Relaxed structures: P-3m1 Pr2O2S(01-11) on P4mm BaTiO3(100)

2 cells of Pr2O2S(01-11) on 4 of BaTiO3(100), with [2-1-10] along [001]; the film is strained by +3.4% and +1.0% in the plane and −1.2% along its normal. The learned potential PET-MAD placed the film on the substrate, for up to three pairs of terminations. DFT then relaxed up to 6 Å on each side of the interface, with the rest of the substrate held and the rest of the film rigid, and the same atoms of each slab alone.

The interface (20 Ba, 84 O, 24 Pr, 12 S and 20 Ti atoms), relaxed in r2SCAN+rVV10:
160
Lattice="0 4.0379 0 -15.9046 0 0 0 0 50.4" pbc="T T F"
O -13.924 1.968 7.012
O -9.947 1.968 7.012
O -5.971 1.968 7.012
O -1.995 1.968 7.012
Ba -15.895 0.02 7.057
Ba -11.919 0.02 7.057
Ba -7.943 0.02 7.057
Ba -3.966 0.02 7.057
O -11.937 1.98 8.922
O -7.961 1.98 8.922
O -3.985 1.98 8.922
O -0.009 1.98 8.922
Ti -13.901 2.074 8.905
Ti -9.925 2.074 8.905
Ti -5.949 2.074 8.905
Ti -1.972 2.074 8.905
O -13.919 3.969 8.915
O -9.942 3.969 8.915
O -5.966 3.969 8.915
O -1.99 3.969 8.915
Ba -15.901 0.014 10.962
Ba -11.925 0.014 10.962
Ba -7.949 0.014 10.962
Ba -3.973 0.014 10.962
O -13.919 1.972 10.952
O -9.943 1.972 10.952
O -5.966 1.972 10.952
O -1.99 1.972 10.952
O -11.928 1.974 12.922
O -7.952 1.974 12.922
O -3.976 1.974 12.922
O 0 1.974 12.922
Ti -13.917 2.087 12.922
Ti -9.94 2.087 12.922
Ti -5.964 2.087 12.922
Ti -1.988 2.087 12.922
O -13.917 3.953 12.922
O -9.94 3.953 12.922
O -5.964 3.953 12.922
O -1.988 3.953 12.922
Ba -11.928 0.013 14.91
Ba -7.952 0.013 14.91
Ba -3.976 0.013 14.91
Ba 0 0.013 14.91
O -13.917 1.974 14.91
O -9.94 1.974 14.91
O -5.964 1.974 14.91
O -1.988 1.974 14.91
O -11.928 1.974 16.898
O -7.952 1.974 16.898
O -3.976 1.974 16.898
O 0 1.974 16.898
Ti -13.917 2.087 16.898
Ti -9.94 2.087 16.898
Ti -5.964 2.087 16.898
Ti -1.988 2.087 16.898
O -13.917 3.953 16.898
O -9.94 3.953 16.898
O -5.964 3.953 16.898
O -1.988 3.953 16.898
Ba -11.928 0.013 18.887
Ba -7.952 0.013 18.887
Ba -3.976 0.013 18.887
Ba 0 0.013 18.887
O -13.917 1.974 18.887
O -9.94 1.974 18.887
O -5.964 1.974 18.887
O -1.988 1.974 18.887
O -11.882 1.944 20.895
O -15.869 1.957 20.864
O -7.917 1.978 20.878
O -3.94 1.996 20.889
Ti -13.985 2.062 20.869
Ti -9.988 2.078 20.871
Ti -6.03 2.135 20.873
Ti -2.046 2.113 20.873
O -13.905 3.905 20.872
O -9.922 3.922 20.886
O -5.963 3.986 20.861
O -1.973 3.961 20.868
Ba -7.973 0.02 22.93
Ba -4.003 0.089 22.877
O -13.95 1.841 22.853
O -9.874 1.903 22.873
O -1.914 2.018 22.851
O -5.98 2.129 22.862
Ba -11.958 3.973 22.874
Ba -0.03 4.026 22.885
O -1.978 4.018 24.737
O -5.896 0.261 24.849
Ti -14.01 1.903 24.818
O -11.879 1.925 24.779
Ti -10.058 2.025 24.8
O -3.881 2.013 24.813
Ti -6.033 2.088 24.827
Ti -2.067 2.232 24.8
O -13.88 3.714 24.847
O -9.964 3.827 24.814
O -15.884 1.829 25.083
O -7.888 2.117 25.074
O -13.603 1.444 26.654
O -5.634 2.547 26.665
Pr -4.494 0.56 27.109
Pr -12.461 3.433 27.109
S -10.204 1.329 27.335
S -2.237 2.675 27.38
Pr -15.775 1.137 27.521
Pr -7.817 2.844 27.513
O -6.759 0.753 28.244
O -14.709 3.235 28.248
O -4.058 0.82 29.466
O -12.009 3.171 29.458
Pr -10.924 1.123 30.206
Pr -2.975 2.87 30.213
S -0.617 1.008 30.378
S -8.575 2.984 30.369
Pr -6.242 0.869 30.537
Pr -14.193 3.118 30.54
O -13.097 1.096 31.263
O -5.151 2.89 31.265
O -10.425 0.985 32.535
O -2.472 3.004 32.535
Pr -1.354 1.009 33.264
Pr -9.306 3.028 33.264
S -6.981 0.987 33.425
S -14.934 3.006 33.425
Pr -12.606 0.972 33.589
Pr -4.654 2.99 33.589
O -3.538 0.995 34.321
O -11.49 3.014 34.321
O -0.86 0.985 35.589
O -8.812 3.004 35.589
Pr -7.694 1.009 36.317
Pr -15.647 3.028 36.317
S -13.322 0.987 36.479
S -5.369 3.006 36.479
Pr -3.042 0.972 36.643
Pr -10.994 2.99 36.643
O -9.878 0.995 37.374
O -1.926 3.014 37.374
O -7.2 0.985 38.642
O -15.153 3.004 38.642
Pr -14.05 0.99 39.356
Pr -6.097 3.009 39.356
S -3.766 0.986 39.56
S -11.718 3.005 39.56
Pr -9.394 0.984 39.761
Pr -1.442 3.003 39.761
O -0.316 0.987 40.475
O -8.268 3.006 40.475
O -13.524 0.988 41.648
O -5.572 3.007 41.648
Pr -4.528 0.991 42.397
Pr -12.48 3.01 42.397
S -10.176 0.986 42.725
S -2.224 3.005 42.725
Pr -15.7 0.987 42.797
Pr -7.748 3.006 42.797
O -6.66 0.989 43.323
O -14.613 3.008 43.323

The strained slab of P-3m1 Pr2O2S(01-11) alone (24 O, 24 Pr and 12 S atoms), relaxed in r2SCAN+rVV10:
60
Lattice="0 4.0379 0 -15.9046 0 0 0 0 30.24" pbc="T T F"
O -13.678 0.98 6.806
O -5.726 2.999 6.806
Pr -4.663 0.98 7.35
Pr -12.616 2.999 7.35
S -10.152 0.98 7.398
S -2.2 2.999 7.398
Pr -15.825 0.98 7.755
Pr -7.873 2.999 7.755
O -6.822 0.98 8.479
O -14.775 2.999 8.479
O -4.088 0.98 9.634
O -12.04 2.998 9.634
Pr -10.928 0.981 10.328
Pr -2.976 3 10.328
S -0.643 0.981 10.552
S -8.595 2.999 10.552
Pr -6.262 0.978 10.748
Pr -14.215 2.997 10.748
O -13.113 0.977 11.43
O -5.161 2.996 11.43
O -10.447 0.98 12.702
O -2.494 2.999 12.702
Pr -1.376 1.003 13.43
Pr -9.329 3.022 13.43
S -7.004 0.981 13.592
S -14.956 3 13.592
Pr -12.628 0.966 13.756
Pr -4.676 2.985 13.756
O -3.56 0.989 14.488
O -11.512 3.008 14.488
O -0.882 0.98 15.755
O -8.835 2.999 15.755
Pr -7.716 1.003 16.484
Pr -15.669 3.022 16.484
S -13.344 0.981 16.645
S -5.392 3 16.645
Pr -3.064 0.966 16.81
Pr -11.016 2.985 16.81
O -9.9 0.989 17.541
O -1.948 3.008 17.541
O -7.223 0.98 18.809
O -15.175 2.999 18.809
Pr -14.072 0.984 19.522
Pr -6.12 3.003 19.522
S -3.788 0.98 19.727
S -11.74 2.999 19.727
Pr -9.416 0.978 19.927
Pr -1.464 2.997 19.927
O -0.338 0.982 20.641
O -8.29 3.001 20.641
O -13.546 0.982 21.815
O -5.594 3.001 21.815
Pr -4.55 0.986 22.563
Pr -12.502 3.005 22.563
S -10.198 0.98 22.891
S -2.246 2.999 22.891
Pr -15.723 0.981 22.964
Pr -7.77 3 22.964
O -6.683 0.983 23.489
O -14.635 3.002 23.489

The interface (20 Ba, 84 O, 24 Pr, 12 S and 20 Ti atoms), relaxed in r2SCAN+rVV10:
160
Lattice="0 4.0379 0 -15.9046 0 0 0 0 50.4" pbc="T T F"
O -15.808 1.929 6.679
O -11.832 1.929 6.679
O -7.856 1.929 6.679
O -3.88 1.929 6.679
O -13.87 3.887 6.7
O -9.893 3.887 6.7
O -5.917 3.887 6.7
O -1.941 3.887 6.7
Ti -13.992 2.096 6.811
Ti -10.016 2.096 6.811
Ti -6.04 2.096 6.811
Ti -2.064 2.096 6.811
Ba -11.947 0.009 8.611
Ba -7.971 0.009 8.611
Ba -3.995 0.009 8.611
Ba -0.019 0.009 8.611
O -13.894 1.966 8.691
O -9.918 1.966 8.691
O -5.942 1.966 8.691
O -1.965 1.966 8.691
O -15.856 1.962 10.678
O -11.88 1.962 10.678
O -7.904 1.962 10.678
O -3.928 1.962 10.678
Ti -13.986 2.101 10.696
Ti -10.009 2.101 10.696
Ti -6.033 2.101 10.696
Ti -2.057 2.101 10.696
O -13.897 3.935 10.681
O -9.921 3.935 10.681
O -5.945 3.935 10.681
O -1.969 3.935 10.681
Ba -11.928 0.013 12.664
Ba -7.952 0.013 12.664
Ba -3.976 0.013 12.664
Ba 0 0.013 12.664
O -13.917 1.974 12.664
O -9.94 1.974 12.664
O -5.964 1.974 12.664
O -1.988 1.974 12.664
O -11.928 1.974 14.652
O -7.952 1.974 14.652
O -3.976 1.974 14.652
O 0 1.974 14.652
Ti -13.917 2.087 14.652
Ti -9.94 2.087 14.652
Ti -5.964 2.087 14.652
Ti -1.988 2.087 14.652
O -13.917 3.953 14.652
O -9.94 3.953 14.652
O -5.964 3.953 14.652
O -1.988 3.953 14.652
Ba -11.928 0.013 16.64
Ba -7.952 0.013 16.64
Ba -3.976 0.013 16.64
Ba 0 0.013 16.64
O -13.917 1.974 16.64
O -9.94 1.974 16.64
O -5.964 1.974 16.64
O -1.988 1.974 16.64
O -11.928 1.974 18.628
O -7.952 1.974 18.628
O -3.976 1.974 18.628
O 0 1.974 18.628
Ti -13.917 2.087 18.628
Ti -9.94 2.087 18.628
Ti -5.964 2.087 18.628
Ti -1.988 2.087 18.628
O -13.917 3.953 18.628
O -9.94 3.953 18.628
O -5.964 3.953 18.628
O -1.988 3.953 18.628
Ba -11.934 0.001 20.591
Ba -3.977 0.022 20.59
Ba -0.003 0.028 20.591
O -9.936 1.942 20.62
O -13.922 1.982 20.602
O -5.971 1.965 20.607
O -1.985 2.011 20.613
Ba -7.952 4.033 20.596
O -7.961 1.95 22.631
O -11.93 1.967 22.597
Ti -9.938 2.017 22.646
O -3.971 2.003 22.599
O -0.011 2.009 22.624
Ti -13.932 2.085 22.64
Ti -5.973 2.068 22.644
Ti -1.982 2.14 22.646
O -9.934 3.9 22.635
O -5.983 3.948 22.611
O -13.939 3.982 22.603
O -1.98 4.032 22.619
Ba -3.982 0.088 24.429
Ba -11.948 3.966 24.425
Ba 0 0.097 24.511
Ba -7.95 3.965 24.511
O -9.957 1.817 24.61
O -5.954 1.931 24.563
O -13.906 2.026 24.556
O -1.995 2.152 24.601
O -3.527 0.815 26.971
O -11.482 3.244 26.965
Pr -10.377 1.261 27.412
Pr -2.427 2.799 27.43
S -0.028 0.949 27.588
S -7.978 3.109 27.584
Pr -5.686 0.989 27.859
Pr -13.637 3.073 27.868
O -12.595 1.12 28.57
O -4.643 2.939 28.57
O -9.848 1.094 29.748
O -1.898 2.965 29.753
Pr -0.805 0.962 30.473
Pr -8.757 3.099 30.469
S -6.41 1.01 30.664
S -14.362 3.051 30.667
Pr -12.027 1.064 30.845
Pr -4.08 2.994 30.847
O -2.985 0.971 31.552
O -10.936 3.084 31.552
O -0.31 1.021 32.825
O -8.263 3.04 32.825
Pr -7.145 1.045 33.553
Pr -15.097 3.064 33.553
S -12.772 1.022 33.715
S -4.82 3.041 33.715
Pr -2.492 1.007 33.879
Pr -10.444 3.026 33.879
O -9.328 1.03 34.611
O -1.376 3.049 34.611
O -6.651 1.021 35.879
O -14.603 3.04 35.879
Pr -13.485 1.045 36.607
Pr -5.532 3.064 36.607
S -3.208 1.022 36.769
S -11.16 3.041 36.769
Pr -8.832 1.007 36.933
Pr -0.88 3.026 36.933
O -15.669 1.03 37.664
O -7.716 3.049 37.664
O -12.991 1.021 38.932
O -5.039 3.04 38.932
Pr -3.936 1.025 39.645
Pr -11.888 3.044 39.645
S -9.556 1.022 39.85
S -1.604 3.041 39.85
Pr -15.185 1.02 40.05
Pr -7.232 3.039 40.05
O -6.106 1.023 40.765
O -14.058 3.042 40.765
O -3.41 1.024 41.938
O -11.362 3.043 41.938
Pr -10.319 1.027 42.687
Pr -2.366 3.046 42.687
S -0.062 1.022 43.014
S -8.014 3.041 43.014
Pr -5.586 1.022 43.087
Pr -13.538 3.041 43.087
O -12.451 1.025 43.613
O -4.499 3.044 43.613
